Relaxed surfaces of Na9Ir8O24 (R-3)

Miller indices refer to the conventional cell with roughly a = 5.3 Å, c = 62.0 Å. A slab's termination, or an adsorbate's site, needn't be the most stable one. Unless it was free, the lattice is the bulk crystal's, which may come from another functional.

A (0001) slab (8 Ir, 9 Na and 24 O atoms), relaxed in RPBE with the first 23 atoms held:
41
Lattice="5.434 0 0 -2.717 4.706 0 0 0 35.4471" pbc="T T F"
Na 0 0 11.734
Na 0 3.137 12.712
O 1.619 0.276 13.815
O 4.386 1.264 13.815
O 2.146 3.166 13.815
Ir 0 0 14.931
Ir 2.717 1.569 14.858
O 3.765 0.306 15.978
O 1.1 1.292 15.978
O 3.286 3.108 15.978
Na 0 3.137 17.036
Na 2.717 1.569 18.029
O -0.584 1.58 19.175
O 1.641 3.41 19.175
O -1.057 4.422 19.175
Ir 0 0 20.237
Ir 0 3.137 20.243
O 0.571 1.555 21.372
O -1.655 3.434 21.372
O 1.085 4.423 21.372
Na 2.717 1.569 22.279
Na 0 3.137 23.033
Na 0 0 23.787
Na 0 0 7.705
O 2.167 0.01 8.447
O 4.341 1.872 8.447
O 1.642 2.824 8.447
Ir 2.717 1.569 9.543
Ir 0 3.137 9.508
O 1.045 1.848 10.603
O -1.639 2.877 10.603
O 0.594 4.687 10.603
O 2.128 0.003 24.707
O 4.367 1.841 24.707
O 1.656 2.861 24.707
Ir 2.717 1.569 25.825
Ir 0 3.137 25.85
O 3.281 0.006 26.906
O 1.082 1.861 26.906
O 3.788 2.839 26.906
Na 0 0 27.683

A (0001) slab (8 Ir, 9 Na and 24 O atoms), relaxed in RPBE with the first 20 atoms held:
41
Lattice="5.434 0 0 -2.717 4.706 0 0 0 35.4471" pbc="T T F"
Na 0 0 6.455
O 2.167 0.01 7.197
O 4.341 1.872 7.197
O 1.642 2.824 7.197
Ir 2.717 1.569 8.293
Ir 0 3.137 8.258
O 1.045 1.848 9.353
O -1.639 2.877 9.353
O 0.594 4.687 9.353
Na 0 0 10.484
Na 0 3.137 11.462
O 1.619 0.276 12.565
O 4.386 1.264 12.565
O 2.146 3.166 12.565
Ir 2.717 1.569 13.608
Ir 0 0 13.681
O 3.765 0.306 14.728
O 1.1 1.292 14.728
O 3.286 3.108 14.728
Na 0 3.137 15.786
Na 2.717 1.569 16.787
O -0.589 1.581 17.924
O 1.643 3.406 17.924
O -1.054 4.426 17.924
Ir 0 0 18.982
Ir 0 3.137 18.991
O 0.574 1.555 20.121
O -1.658 3.432 20.121
O 1.084 4.426 20.121
Na 2.717 1.569 21.014
Na 0 3.137 21.788
Na 0 0 22.41
O 2.116 0.004 23.441
O 4.372 1.831 23.441
O 1.662 2.871 23.441
Ir 2.717 1.569 24.553
Ir 0 3.137 24.581
O 3.273 0.006 25.637
O 1.086 1.869 25.637
O 3.792 2.831 25.637
Na 0 0 26.383

A (0001) slab with O added as an adsorbate (24 Ir, 27 Na and 73 O atoms), relaxed in RPBE with the first 63 atoms held:
124
Lattice="0 9.412 0 -8.151 4.706 0 0 0 35.4471" pbc="T T F"
Na 0 0 6.514
Na -2.717 4.706 6.514
Na -5.434 9.412 6.514
O -1.646 2.839 7.292
O -4.87 4.712 7.292
O -7.069 6.567 7.292
O -1.635 6.567 7.292
O -4.363 7.545 7.292
O -7.587 9.418 7.292
O -2.153 9.418 7.292
O -4.352 11.273 7.292
O -7.08 12.251 7.292
Ir -5.434 3.137 8.347
Ir 0 3.137 8.347
Ir -2.717 7.843 8.347
Ir -2.717 1.569 8.372
Ir -5.434 6.275 8.372
Ir 0 6.275 8.372
O -1.067 1.841 9.49
O -3.778 2.861 9.49
O -6.023 4.709 9.49
O -0.589 4.709 9.49
O -3.784 6.547 9.49
O -6.495 7.567 9.49
O -1.061 7.567 9.49
O -3.306 9.415 9.49
O -6.501 11.253 9.49
Na 0 0 10.41
Na -2.717 4.706 10.41
Na -5.434 9.412 10.41
Na -5.434 3.137 11.164
Na 0 3.137 11.164
Na -2.717 7.843 11.164
Na -2.717 1.569 11.918
Na -5.434 6.275 11.918
Na 0 6.275 11.918
O -1.655 3.434 12.825
O -4.35 4.423 12.825
O -7.58 6.261 12.825
O -2.146 6.261 12.825
O -4.372 8.14 12.825
O -7.067 9.129 12.825
O -1.633 9.129 12.825
O -4.863 10.967 12.825
O -7.089 12.846 12.825
Ir 0 0 13.96
Ir -5.434 3.137 13.954
Ir 0 3.137 13.954
Ir -2.717 4.706 13.96
Ir -2.717 7.843 13.954
Ir -5.434 9.412 13.96
O -0.584 1.58 15.022
O -3.793 3.41 15.022
O -6.491 4.422 15.022
O -1.057 4.422 15.022
O -3.301 6.286 15.022
O -6.51 8.116 15.022
O -1.076 8.116 15.022
O -3.774 9.128 15.022
O -6.018 10.992 15.022
Na -2.717 1.569 16.168
Na -5.434 6.275 16.168
Na 0 6.275 16.168
Na -5.434 3.146 17.149
Na -2.718 7.847 17.15
Na -8.149 7.846 17.152
O -2.138 3.115 18.221
O -4.388 5.013 18.224
O -7.055 6.007 18.225
O -1.619 6.01 18.225
O -4.861 7.82 18.219
O -7.109 9.718 18.224
O -1.671 9.715 18.221
O -4.341 10.72 18.219
O -7.572 12.525 18.23
Ir 0 0.005 19.27
Ir -2.717 1.576 19.334
Ir -2.715 4.713 19.267
Ir -5.434 6.282 19.34
Ir 0 6.28 19.344
Ir -5.436 9.418 19.263
O -1.047 1.279 20.376
O -3.286 3.173 20.38
O -6.531 4.985 20.385
O -1.09 4.975 20.386
O -3.758 5.987 20.377
O -6.017 7.881 20.377
O -0.575 7.877 20.385
O -3.819 9.697 20.37
O -6.484 10.677 20.39
Na -2.732 7.889 21.441
Na -5.418 3.14 21.455
Na -0.005 3.105 21.497
Na -8.108 4.705 22.499
Na -2.667 4.735 22.454
Na -5.493 9.426 22.481
O -2.194 9.403 23.405
O -4.828 4.708 23.515
O -7.029 6.648 23.526
O -4.315 7.56 23.509
O -4.349 11.313 23.509
O -1.585 2.944 23.642
O -6.993 12.248 23.551
O -1.617 6.515 23.665
O -7.539 9.422 23.894
Ir -5.371 3.17 24.642
Ir -5.376 6.286 24.604
Ir -2.702 7.894 24.603
Ir -2.704 10.959 24.552
Ir -8.126 7.753 24.788
Ir -8.121 11.104 24.761
O -1.034 1.563 25.578
O -1.013 7.881 25.593
O -3.401 9.445 25.579
O -3.745 2.797 25.694
O -3.78 6.658 25.711
O -5.83 4.734 25.751
O -6.464 7.43 25.796
O -6.477 11.416 25.805
O -0.72 4.013 26.328
O -0.747 5.452 26.305
Na -5.498 9.43 26.438
Na -7.924 4.736 26.641
Na -3.02 4.726 26.62

A (0001) slab with O added as an adsorbate (24 Ir, 27 Na and 73 O atoms), relaxed in RPBE with the first 60 atoms held:
124
Lattice="0 9.412 0 -8.151 4.706 0 0 0 35.4471" pbc="T T F"
Na 0 0 6.455
Na -2.717 4.706 6.455
Na -5.434 9.412 6.455
O -1.093 1.872 7.197
O -3.792 2.824 7.197
O -5.984 4.716 7.197
O -0.55 4.716 7.197
O -3.81 6.578 7.197
O -6.509 7.53 7.197
O -1.075 7.53 7.197
O -3.267 9.422 7.197
O -6.527 11.284 7.197
Ir -2.717 1.569 8.293
Ir -5.434 3.137 8.258
Ir 0 3.137 8.258
Ir -5.434 6.275 8.293
Ir 0 6.275 8.293
Ir -2.717 7.843 8.258
O -1.639 2.877 9.353
O -4.84 4.687 9.353
O -7.106 6.554 9.353
O -1.672 6.554 9.353
O -4.356 7.583 9.353
O -7.557 9.393 9.353
O -2.123 9.393 9.353
O -4.389 11.26 9.353
O -7.073 12.289 9.353
Na 0 0 10.484
Na -2.717 4.706 10.484
Na -5.434 9.412 10.484
Na -5.434 3.137 11.462
Na 0 3.137 11.462
Na -2.717 7.843 11.462
O -1.048 1.264 12.565
O -3.288 3.166 12.565
O -6.532 4.982 12.565
O -1.098 4.982 12.565
O -3.765 5.97 12.565
O -6.005 7.872 12.565
O -0.571 7.872 12.565
O -3.815 9.688 12.565
O -6.482 10.676 12.565
Ir -2.717 1.569 13.608
Ir -5.434 6.275 13.608
Ir 0 6.275 13.608
Ir 0 0 13.681
Ir -2.717 4.706 13.681
Ir -5.434 9.412 13.681
O -2.148 3.108 14.728
O -4.386 5.012 14.728
O -7.052 5.998 14.728
O -1.617 5.998 14.728
O -4.865 7.814 14.728
O -7.103 9.718 14.728
O -1.669 9.718 14.728
O -4.335 10.704 14.728
O -7.582 12.52 14.728
Na -5.434 3.137 15.786
Na 0 3.137 15.786
Na -2.717 7.843 15.786
Na -5.447 6.276 16.796
Na -8.143 10.983 16.795
Na -2.712 10.975 16.793
O -0.565 1.585 17.888
O -6.478 4.403 17.91
O -1.065 4.436 17.927
O -3.325 6.272 17.935
O -6.513 8.142 17.908
O -1.086 8.118 17.894
O -3.787 9.126 17.919
O -6.005 10.993 17.934
O -3.778 3.389 17.956
Ir -8.147 4.704 18.96
Ir -2.718 4.705 18.999
Ir -8.145 7.849 18.976
Ir -2.725 7.844 18.976
Ir -5.437 9.414 18.998
Ir -5.431 12.54 19.01
O -1.645 3.431 20.115
O -4.342 4.404 20.149
O -7.555 6.269 20.056
O -2.152 6.273 20.109
O -4.378 8.128 20.121
O -7.078 9.139 20.122
O -1.65 9.146 20.054
O -7.094 12.831 20.082
O -4.862 10.964 20.16
Na -2.652 1.56 21.039
Na -5.457 6.23 21.103
Na -0.05 6.322 21.088
Na -8.138 7.771 21.777
Na -2.687 7.925 21.779
Na -5.497 12.557 21.861
Na -5.444 9.435 22.528
Na -2.742 4.677 22.615
O -1.101 7.476 23.347
O -1.168 1.981 23.41
O -5.904 4.745 23.439
O -0.542 4.723 23.448
O -3.813 6.602 23.453
O -6.512 7.58 23.458
O -3.341 9.465 23.545
O -6.443 11.259 23.601
Na -0.019 0.021 23.714
O -3.814 2.889 23.772
Ir -0.012 3.175 24.606
Ir -5.429 6.332 24.592
Ir -0.034 6.288 24.57
Ir -2.698 7.829 24.581
Ir -2.673 1.547 24.702
Ir -5.511 3.22 24.761
O -1.777 9.333 25.493
O -7.367 12.533 25.529
O -1.716 6.454 25.572
O -1.597 2.838 25.726
O -4.929 4.805 25.75
O -7.089 6.588 25.669
O -4.314 7.54 25.689
O -7.653 9.452 25.698
O -3.856 10.719 26.245
O -5.088 11.483 26.294
Na -2.757 4.669 26.49
Na -5.607 9.16 26.58
Na -8.098 4.851 26.801

A (0001) slab (24 Ir, 27 Na and 72 O atoms), relaxed in RPBE with the first 60 atoms held:
123
Lattice="0 9.412 0 -8.151 4.706 0 0 0 35.4471" pbc="T T F"
Na 0 0 6.455
Na -2.717 4.706 6.455
Na -5.434 9.412 6.455
O -1.093 1.872 7.197
O -3.792 2.824 7.197
O -5.984 4.716 7.197
O -0.55 4.716 7.197
O -3.81 6.578 7.197
O -6.509 7.53 7.197
O -1.075 7.53 7.197
O -3.267 9.422 7.197
O -6.527 11.284 7.197
Ir -2.717 1.569 8.293
Ir -5.434 3.137 8.258
Ir 0 3.137 8.258
Ir -5.434 6.275 8.293
Ir 0 6.275 8.293
Ir -2.717 7.843 8.258
O -1.639 2.877 9.353
O -4.84 4.687 9.353
O -7.106 6.554 9.353
O -1.672 6.554 9.353
O -4.356 7.583 9.353
O -7.557 9.393 9.353
O -2.123 9.393 9.353
O -4.389 11.26 9.353
O -7.073 12.289 9.353
Na 0 0 10.484
Na -2.717 4.706 10.484
Na -5.434 9.412 10.484
Na -5.434 3.137 11.462
Na 0 3.137 11.462
Na -2.717 7.843 11.462
O -1.048 1.264 12.565
O -3.288 3.166 12.565
O -6.532 4.982 12.565
O -1.098 4.982 12.565
O -3.765 5.97 12.565
O -6.005 7.872 12.565
O -0.571 7.872 12.565
O -3.815 9.688 12.565
O -6.482 10.676 12.565
Ir -2.717 1.569 13.608
Ir -5.434 6.275 13.608
Ir 0 6.275 13.608
Ir 0 0 13.681
Ir -2.717 4.706 13.681
Ir -5.434 9.412 13.681
O -2.148 3.108 14.728
O -4.386 5.012 14.728
O -7.052 5.998 14.728
O -1.617 5.998 14.728
O -4.865 7.814 14.728
O -7.103 9.718 14.728
O -1.669 9.718 14.728
O -4.335 10.704 14.728
O -7.582 12.52 14.728
Na -5.434 3.137 15.786
Na 0 3.137 15.786
Na -2.717 7.843 15.786
Na -5.441 6.274 16.795
Na -8.144 10.984 16.795
Na -2.713 10.97 16.795
O -0.571 1.591 17.895
O -3.77 3.394 17.948
O -6.483 4.404 17.896
O -1.053 4.444 17.947
O -3.321 6.273 17.948
O -6.509 8.13 17.922
O -1.09 8.117 17.896
O -3.784 9.117 17.921
O -6.001 10.984 17.921
Ir -8.149 4.704 18.956
Ir -2.715 4.704 19.006
Ir -8.143 7.846 18.99
Ir -2.723 7.844 18.99
Ir -5.431 9.41 19
Ir -5.43 12.539 18.99
O -1.643 3.43 20.134
O -4.353 4.412 20.135
O -7.553 6.262 20.061
O -2.148 6.269 20.134
O -4.369 8.137 20.142
O -7.066 9.127 20.141
O -1.645 9.148 20.06
O -4.861 10.967 20.142
O -7.098 12.82 20.06
Na -2.676 1.564 21.067
Na -5.455 6.241 21.065
Na -0.015 6.309 21.067
Na -8.126 7.744 21.805
Na -2.642 7.912 21.805
Na -5.529 12.578 21.805
Na -5.433 9.412 22.449
Na -2.716 4.706 22.467
O -1.118 1.902 23.444
O -5.946 4.725 23.444
O -1.087 7.495 23.445
O -3.786 2.867 23.503
O -0.588 4.701 23.501
O -3.777 6.554 23.502
O -6.486 7.59 23.51
O -3.329 9.414 23.509
O -6.487 11.235 23.51
Na 0 0.001 23.807
Ir -2.729 1.579 24.604
Ir -5.423 3.149 24.629
Ir -0.015 3.142 24.629
Ir -5.42 6.281 24.604
Ir -0.001 6.26 24.603
Ir -2.713 7.829 24.628
O -7.135 6.455 25.626
O -2.023 9.418 25.626
O -7.145 12.365 25.626
O -1.657 2.846 25.681
O -4.859 4.718 25.682
O -1.638 6.553 25.679
O -4.347 7.529 25.721
O -7.608 9.413 25.72
O -4.347 11.295 25.72
Na -5.433 9.412 26.377
Na -2.718 4.706 26.459
Na 0 0.001 26.778

A (0001) slab with O2H added as an adsorbate (1 H, 24 Ir, 27 Na and 74 O atoms), relaxed in RPBE with the first 60 atoms held:
126
Lattice="0 9.412 0 -8.151 4.706 0 0 0 35.4471" pbc="T T F"
Na 0 0 6.455
Na -2.717 4.706 6.455
Na -5.434 9.412 6.455
O -1.093 1.872 7.197
O -3.792 2.824 7.197
O -5.984 4.716 7.197
O -0.55 4.716 7.197
O -3.81 6.578 7.197
O -6.509 7.53 7.197
O -1.075 7.53 7.197
O -3.267 9.422 7.197
O -6.527 11.284 7.197
Ir -2.717 1.569 8.293
Ir -5.434 3.137 8.258
Ir 0 3.137 8.258
Ir -5.434 6.275 8.293
Ir 0 6.275 8.293
Ir -2.717 7.843 8.258
O -1.639 2.877 9.353
O -4.84 4.687 9.353
O -7.106 6.554 9.353
O -1.672 6.554 9.353
O -4.356 7.583 9.353
O -7.557 9.393 9.353
O -2.123 9.393 9.353
O -4.389 11.26 9.353
O -7.073 12.289 9.353
Na 0 0 10.484
Na -2.717 4.706 10.484
Na -5.434 9.412 10.484
Na -5.434 3.137 11.462
Na 0 3.137 11.462
Na -2.717 7.843 11.462
O -1.048 1.264 12.565
O -3.288 3.166 12.565
O -6.532 4.982 12.565
O -1.098 4.982 12.565
O -3.765 5.97 12.565
O -6.005 7.872 12.565
O -0.571 7.872 12.565
O -3.815 9.688 12.565
O -6.482 10.676 12.565
Ir -2.717 1.569 13.608
Ir -5.434 6.275 13.608
Ir 0 6.275 13.608
Ir 0 0 13.681
Ir -2.717 4.706 13.681
Ir -5.434 9.412 13.681
O -2.148 3.108 14.728
O -4.386 5.012 14.728
O -7.052 5.998 14.728
O -1.617 5.998 14.728
O -4.865 7.814 14.728
O -7.103 9.718 14.728
O -1.669 9.718 14.728
O -4.335 10.704 14.728
O -7.582 12.52 14.728
Na -5.434 3.137 15.786
Na 0 3.137 15.786
Na -2.717 7.843 15.786
Na -2.712 1.576 16.798
Na -5.433 6.269 16.798
Na -0.01 6.279 16.8
O -0.567 1.574 17.919
O -3.818 3.419 17.884
O -6.512 4.413 17.917
O -1.052 4.401 17.885
O -3.285 6.306 17.884
O -1.081 8.142 17.917
O -6.488 8.105 17.962
O -3.777 9.157 17.961
O -6.043 10.98 17.959
Ir -2.719 4.709 18.94
Ir -0.003 0.003 19.003
Ir -5.445 3.145 18.987
Ir -0.002 3.131 18.991
Ir -2.711 7.85 18.99
Ir -5.437 9.415 19.021
O -1.684 3.399 20.039
O -4.373 4.469 20.036
O -2.102 6.26 20.038
O -7.601 6.27 20.145
O -4.361 8.132 20.14
O -7.084 9.125 20.141
O -1.631 9.112 20.143
O -4.864 10.988 20.137
O -7.077 12.861 20.141
Na -5.434 6.279 21.088
Na -0.003 6.277 21.117
Na -2.724 10.983 21.079
Na -5.3 3.248 21.808
Na -0.163 3.213 21.817
Na -2.707 7.665 21.818
Na -8.149 4.707 22.604
Na -5.442 9.42 22.564
O -1.05 1.847 23.526
O -3.785 2.854 23.493
O -6.016 4.734 23.527
O -0.559 4.738 23.497
O -3.815 6.566 23.523
O -6.508 7.55 23.505
O -1.067 7.575 23.506
O -3.283 9.396 23.476
O -6.524 11.296 23.454
Na -2.702 4.722 24.435
Ir -5.45 3.147 24.625
Ir -2.731 7.847 24.649
Ir -8.127 7.865 24.647
Ir -8.142 11.008 24.616
Ir -2.715 10.968 24.591
Ir -5.449 6.285 24.658
O -1.68 2.894 25.691
O -4.792 4.692 25.705
O -7.074 6.589 25.735
O -1.643 6.558 25.66
O -4.389 7.611 25.678
O -7.519 9.436 25.658
O -2.146 9.426 25.701
O -4.375 11.242 25.662
O -7.054 12.239 25.671
Na -5.439 9.447 26.782
Na -0.623 1.111 27.189
Na -3.464 3.238 27.372
H -2.914 9.375 27.414
O -3.375 9.725 28.22
O -2.534 1.469 28.545

A (0001) slab with O2H added as an adsorbate (1 H, 24 Ir, 27 Na and 74 O atoms), relaxed in RPBE with the first 60 atoms held:
126
Lattice="0 9.412 0 -8.151 4.706 0 0 0 35.4471" pbc="T T F"
Na 0 0 6.455
Na -2.717 4.706 6.455
Na -5.434 9.412 6.455
O -1.093 1.872 7.197
O -3.792 2.824 7.197
O -5.984 4.716 7.197
O -0.55 4.716 7.197
O -3.81 6.578 7.197
O -6.509 7.53 7.197
O -1.075 7.53 7.197
O -3.267 9.422 7.197
O -6.527 11.284 7.197
Ir -2.717 1.569 8.293
Ir -5.434 3.137 8.258
Ir 0 3.137 8.258
Ir -5.434 6.275 8.293
Ir 0 6.275 8.293
Ir -2.717 7.843 8.258
O -1.639 2.877 9.353
O -4.84 4.687 9.353
O -7.106 6.554 9.353
O -1.672 6.554 9.353
O -4.356 7.583 9.353
O -7.557 9.393 9.353
O -2.123 9.393 9.353
O -4.389 11.26 9.353
O -7.073 12.289 9.353
Na 0 0 10.484
Na -2.717 4.706 10.484
Na -5.434 9.412 10.484
Na -5.434 3.137 11.462
Na 0 3.137 11.462
Na -2.717 7.843 11.462
O -1.048 1.264 12.565
O -3.288 3.166 12.565
O -6.532 4.982 12.565
O -1.098 4.982 12.565
O -3.765 5.97 12.565
O -6.005 7.872 12.565
O -0.571 7.872 12.565
O -3.815 9.688 12.565
O -6.482 10.676 12.565
Ir -2.717 1.569 13.608
Ir -5.434 6.275 13.608
Ir 0 6.275 13.608
Ir 0 0 13.681
Ir -2.717 4.706 13.681
Ir -5.434 9.412 13.681
O -2.148 3.108 14.728
O -4.386 5.012 14.728
O -7.052 5.998 14.728
O -1.617 5.998 14.728
O -4.865 7.814 14.728
O -7.103 9.718 14.728
O -1.669 9.718 14.728
O -4.335 10.704 14.728
O -7.582 12.52 14.728
Na -5.434 3.137 15.786
Na 0 3.137 15.786
Na -2.717 7.843 15.786
Na -2.718 1.569 16.789
Na -5.436 6.273 16.788
Na 0 6.276 16.79
O -0.586 1.578 17.916
O -3.794 3.408 17.924
O -6.492 4.421 17.922
O -1.06 4.427 17.918
O -3.31 6.287 17.927
O -6.509 8.118 17.917
O -1.078 8.112 17.925
O -3.772 9.131 17.926
O -6.019 10.993 17.922
Ir -0.001 3.138 18.982
Ir -2.72 4.706 18.984
Ir -2.719 7.844 18.995
Ir -5.435 9.413 18.984
Ir -0.002 9.411 18.985
Ir -5.436 12.549 18.994
O -1.656 3.43 20.109
O -4.352 4.423 20.12
O -7.573 6.265 20.106
O -2.149 6.261 20.121
O -4.378 8.137 20.123
O -7.073 9.136 20.112
O -1.636 9.129 20.118
O -4.862 10.967 20.123
O -7.092 12.842 20.118
Na -2.706 1.572 21.022
Na -5.438 6.269 21.02
Na -0.011 6.276 21.043
Na -5.447 3.144 21.797
Na -8.145 7.842 21.766
Na -2.723 7.839 21.8
Na -5.445 9.42 22.492
Na -2.716 4.703 22.583
Na -8.149 14.112 22.67
O -1.093 1.871 23.394
O -0.55 4.736 23.41
O -6.484 7.549 23.448
O -3.814 2.855 23.451
O -5.995 4.712 23.47
O -3.794 6.553 23.485
O -1.08 7.543 23.452
O -3.322 9.397 23.463
O -6.501 11.263 23.461
Ir -2.724 10.978 24.537
Ir -5.441 3.148 24.624
Ir -5.438 6.271 24.605
Ir -0.003 6.281 24.576
Ir -2.718 7.836 24.621
Ir -8.143 7.853 24.553
O -1.664 2.888 25.557
O -1.655 6.52 25.629
O -7.098 6.578 25.638
O -7.563 9.401 25.622
O -2.125 9.434 25.612
O -7.063 12.207 25.637
O -4.831 4.71 25.652
O -4.371 7.559 25.676
O -4.342 11.259 25.677
Na -5.454 9.398 26.566
Na -2.674 4.662 26.849
Na -0.912 1.354 27.282
H -3.676 11.458 27.528
O -3.152 1.826 28.337
O -2.253 2.958 28.469

A (0001) slab with O2H added as an adsorbate (1 H, 24 Ir, 27 Na and 74 O atoms), relaxed in RPBE with the first 63 atoms held:
126
Lattice="0 9.412 0 -8.151 4.706 0 0 0 35.4471" pbc="T T F"
Na 0 0 6.514
Na -2.717 4.706 6.514
Na -5.434 9.412 6.514
O -1.646 2.839 7.292
O -4.87 4.712 7.292
O -7.069 6.567 7.292
O -1.635 6.567 7.292
O -4.363 7.545 7.292
O -7.587 9.418 7.292
O -2.153 9.418 7.292
O -4.352 11.273 7.292
O -7.08 12.251 7.292
Ir -5.434 3.137 8.347
Ir 0 3.137 8.347
Ir -2.717 7.843 8.347
Ir -2.717 1.569 8.372
Ir -5.434 6.275 8.372
Ir 0 6.275 8.372
O -1.067 1.841 9.49
O -3.778 2.861 9.49
O -6.023 4.709 9.49
O -0.589 4.709 9.49
O -3.784 6.547 9.49
O -6.495 7.567 9.49
O -1.061 7.567 9.49
O -3.306 9.415 9.49
O -6.501 11.253 9.49
Na 0 0 10.41
Na -2.717 4.706 10.41
Na -5.434 9.412 10.41
Na -5.434 3.137 11.164
Na 0 3.137 11.164
Na -2.717 7.843 11.164
Na -2.717 1.569 11.918
Na -5.434 6.275 11.918
Na 0 6.275 11.918
O -1.655 3.434 12.825
O -4.35 4.423 12.825
O -7.58 6.261 12.825
O -2.146 6.261 12.825
O -4.372 8.14 12.825
O -7.067 9.129 12.825
O -1.633 9.129 12.825
O -4.863 10.967 12.825
O -7.089 12.846 12.825
Ir 0 0 13.96
Ir -5.434 3.137 13.954
Ir 0 3.137 13.954
Ir -2.717 4.706 13.96
Ir -2.717 7.843 13.954
Ir -5.434 9.412 13.96
O -0.584 1.58 15.022
O -3.793 3.41 15.022
O -6.491 4.422 15.022
O -1.057 4.422 15.022
O -3.301 6.286 15.022
O -6.51 8.116 15.022
O -1.076 8.116 15.022
O -3.774 9.128 15.022
O -6.018 10.992 15.022
Na -2.717 1.569 16.168
Na -5.434 6.275 16.168
Na 0 6.275 16.168
Na -5.433 3.138 17.154
Na 0 3.136 17.152
Na -2.717 7.843 17.153
O -2.14 3.109 18.225
O -4.387 5.006 18.225
O -7.054 6.003 18.223
O -1.623 6.004 18.227
O -4.858 7.812 18.223
O -7.107 9.712 18.222
O -1.671 9.712 18.223
O -4.337 10.709 18.22
O -7.576 12.52 18.222
Ir -2.717 1.568 19.339
Ir -8.15 4.705 19.268
Ir -2.717 4.706 19.271
Ir -5.433 6.274 19.341
Ir 0 6.275 19.34
Ir -5.434 9.412 19.265
O -1.045 1.267 20.379
O -3.296 3.165 20.379
O -6.528 4.974 20.38
O -1.095 4.979 20.382
O -3.763 5.975 20.383
O -6.012 7.873 20.378
O -0.573 7.872 20.381
O -3.812 9.68 20.377
O -6.477 10.684 20.377
Na -0.007 3.136 21.464
Na -2.709 7.845 21.486
Na -5.435 12.548 21.498
Na -8.145 4.704 22.487
Na -2.721 4.717 22.503
Na -5.423 9.4 22.455
O -1.619 2.85 23.511
O -2.153 9.363 23.537
O -4.856 4.687 23.592
O -7.064 6.565 23.566
O -1.656 6.566 23.581
O -4.351 7.568 23.584
O -7.549 9.416 23.575
O -4.397 11.28 23.565
O -7.06 12.287 23.605
Ir -8.149 7.849 24.628
Ir -2.72 10.97 24.585
Ir -5.422 3.142 24.703
Ir -5.426 6.266 24.662
Ir -2.712 7.829 24.679
Ir -8.144 10.986 24.657
O -1.072 1.823 25.636
O -3.75 2.82 25.71
O -6.015 4.72 25.732
O -0.581 4.697 25.689
O -3.814 6.602 25.718
O -1.047 7.575 25.71
O -3.287 9.436 25.697
O -6.508 11.261 25.747
O -6.519 7.549 25.75
Na -5.406 9.422 26.605
Na -0.042 0.04 26.887
Na -1.838 3.36 27.341
H -7.207 7.355 27.585
O -7.735 7.574 28.394
O -0.471 1.734 28.531

A (0001) slab with O2H added as an adsorbate (1 H, 24 Ir, 27 Na and 74 O atoms), relaxed in RPBE with the first 63 atoms held:
126
Lattice="0 9.412 0 -8.151 4.706 0 0 0 35.4471" pbc="T T F"
Na 0 0 6.514
Na -2.717 4.706 6.514
Na -5.434 9.412 6.514
O -1.646 2.839 7.292
O -4.87 4.712 7.292
O -7.069 6.567 7.292
O -1.635 6.567 7.292
O -4.363 7.545 7.292
O -7.587 9.418 7.292
O -2.153 9.418 7.292
O -4.352 11.273 7.292
O -7.08 12.251 7.292
Ir -5.434 3.137 8.347
Ir 0 3.137 8.347
Ir -2.717 7.843 8.347
Ir -2.717 1.569 8.372
Ir -5.434 6.275 8.372
Ir 0 6.275 8.372
O -1.067 1.841 9.49
O -3.778 2.861 9.49
O -6.023 4.709 9.49
O -0.589 4.709 9.49
O -3.784 6.547 9.49
O -6.495 7.567 9.49
O -1.061 7.567 9.49
O -3.306 9.415 9.49
O -6.501 11.253 9.49
Na 0 0 10.41
Na -2.717 4.706 10.41
Na -5.434 9.412 10.41
Na -5.434 3.137 11.164
Na 0 3.137 11.164
Na -2.717 7.843 11.164
Na -2.717 1.569 11.918
Na -5.434 6.275 11.918
Na 0 6.275 11.918
O -1.655 3.434 12.825
O -4.35 4.423 12.825
O -7.58 6.261 12.825
O -2.146 6.261 12.825
O -4.372 8.14 12.825
O -7.067 9.129 12.825
O -1.633 9.129 12.825
O -4.863 10.967 12.825
O -7.089 12.846 12.825
Ir 0 0 13.96
Ir -5.434 3.137 13.954
Ir 0 3.137 13.954
Ir -2.717 4.706 13.96
Ir -2.717 7.843 13.954
Ir -5.434 9.412 13.96
O -0.584 1.58 15.022
O -3.793 3.41 15.022
O -6.491 4.422 15.022
O -1.057 4.422 15.022
O -3.301 6.286 15.022
O -6.51 8.116 15.022
O -1.076 8.116 15.022
O -3.774 9.128 15.022
O -6.018 10.992 15.022
Na -2.717 1.569 16.168
Na -5.434 6.275 16.168
Na 0 6.275 16.168
Na -5.434 3.138 17.153
Na 0 3.138 17.153
Na -2.717 7.844 17.153
O -2.141 3.109 18.225
O -4.389 5.007 18.224
O -7.055 6.004 18.224
O -1.621 6.005 18.225
O -4.858 7.815 18.223
O -7.106 9.714 18.223
O -1.671 9.713 18.225
O -4.337 10.71 18.223
O -7.575 12.521 18.224
Ir 0 0.001 19.269
Ir -2.717 1.57 19.341
Ir -2.717 4.707 19.269
Ir -5.434 6.276 19.341
Ir 0 6.276 19.341
Ir -5.434 9.413 19.267
O -1.045 1.27 20.382
O -3.296 3.167 20.381
O -6.529 4.978 20.381
O -1.094 4.976 20.381
O -3.761 5.978 20.382
O -6.011 7.874 20.381
O -0.577 7.873 20.382
O -3.812 9.682 20.381
O -6.478 10.683 20.38
Na -5.438 3.141 21.485
Na -8.149 7.843 21.48
Na -2.715 7.844 21.483
Na -0.001 0.005 22.475
Na -2.717 4.709 22.46
Na -5.432 9.416 22.459
O -1.628 2.865 23.56
O -4.85 4.692 23.575
O -7.092 6.574 23.567
O -1.663 6.576 23.562
O -4.358 7.586 23.593
O -7.564 9.399 23.574
O -2.143 9.398 23.584
O -4.388 11.267 23.589
O -7.06 12.278 23.566
Ir -2.709 1.58 24.637
Ir -5.436 6.278 24.64
Ir -8.148 10.988 24.631
Ir -5.435 3.143 24.675
Ir -8.148 7.846 24.667
Ir -2.71 7.842 24.677
O -1.075 1.856 25.699
O -3.772 2.86 25.714
O -6.017 4.721 25.711
O -0.569 4.722 25.717
O -3.792 6.551 25.718
O -6.501 7.55 25.723
O -1.054 7.555 25.701
O -6.517 11.271 25.72
O -3.282 9.43 25.761
Na -5.481 9.413 26.644
Na -2.702 4.709 26.651
Na -8.144 4.708 26.852
H -2.799 9.515 27.453
O -2.744 9.55 28.457
O -1.391 9.464 28.749
